Relaxed crystal structures

Ag2SnTe2Se (Cmc21), relaxed in r2SCAN:
{"group": "Cmc2_1", "cell": {"a": 13.547, "b": 7.694, "c": 7.284}, "sites": [["Ag", "8b", 0.157, 0.1682, 0], ["Sn", "4a", 0, 0.3409, 0.4938], ["Te", "8b", 0.1673, 0.1747, 0.3797], ["Se", "4a", 0, 0.3393, 0.8629]]}

Ag2SnTe2Se (Cc), relaxed in r2SCAN:
{"group": "Cc", "cell": {"a": 7.667, "b": 13.58, "c": 7.615, "beta": 108.04}, "sites": [["Sn", "4a", 0, 0.0804, 0], ["Ag", "4a", -0.0224, 0.4107, -0.0216], ["Ag", "4a", -0.0023, 0.7712, 0.0116], ["Te", "4a", 0.3766, 0.088, 0.0972], ["Se", "4a", 0.3604, 0.4276, 0.1305], ["Te", "4a", 0.3738, 0.7458, 0.1301]]}

Ag2HgSnSe2S2 (C2), relaxed in r2SCAN:
{"group": "C2", "cell": {"a": 13.487, "b": 5.867, "c": 5.895, "beta": 115.62}, "sites": [["Ag", "4c", 0.249, 0, 0.2868], ["Hg", "2a", 0, 0.5248, 0], ["Sn", "2b", 0, 0.022, 0.5], ["Se", "4c", 0.1305, 0.7724, 0.863], ["S", "4c", 0.1171, 0.251, 0.3717]]}

Ag2HgSnSe2S2 (C2), relaxed in r2SCAN:
{"group": "C2", "cell": {"a": 8.451, "b": 11.692, "c": 6.097, "beta": 135.52}, "sites": [["Ag", "2a", 0, 0, 0], ["Sn", "2a", 0, 0.4866, 0], ["Ag", "2b", 0, 0.7113, 0.5], ["Hg", "2b", 0, 0.2403, 0.5], ["S", "4c", 0.2593, 0.1068, -0.0103], ["Se", "4c", 0.7586, 0.8638, 0.4943]]}

Ag2SnTe2S (Cc), relaxed in HSEsol:
{"group": "Cc", "cell": {"a": 7.463, "b": 13.315, "c": 7.315, "beta": 107.76}, "sites": [["Sn", "4a", 0, 0.0787, 0], ["Ag", "4a", 0.0048, 0.4094, -0.0116], ["Ag", "4a", -0.0204, 0.7796, 0.0095], ["Te", "4a", 0.3791, 0.0887, 0.0932], ["S", "4a", 0.3691, 0.4341, 0.1382], ["Te", "4a", 0.3634, 0.7453, 0.1203]]}
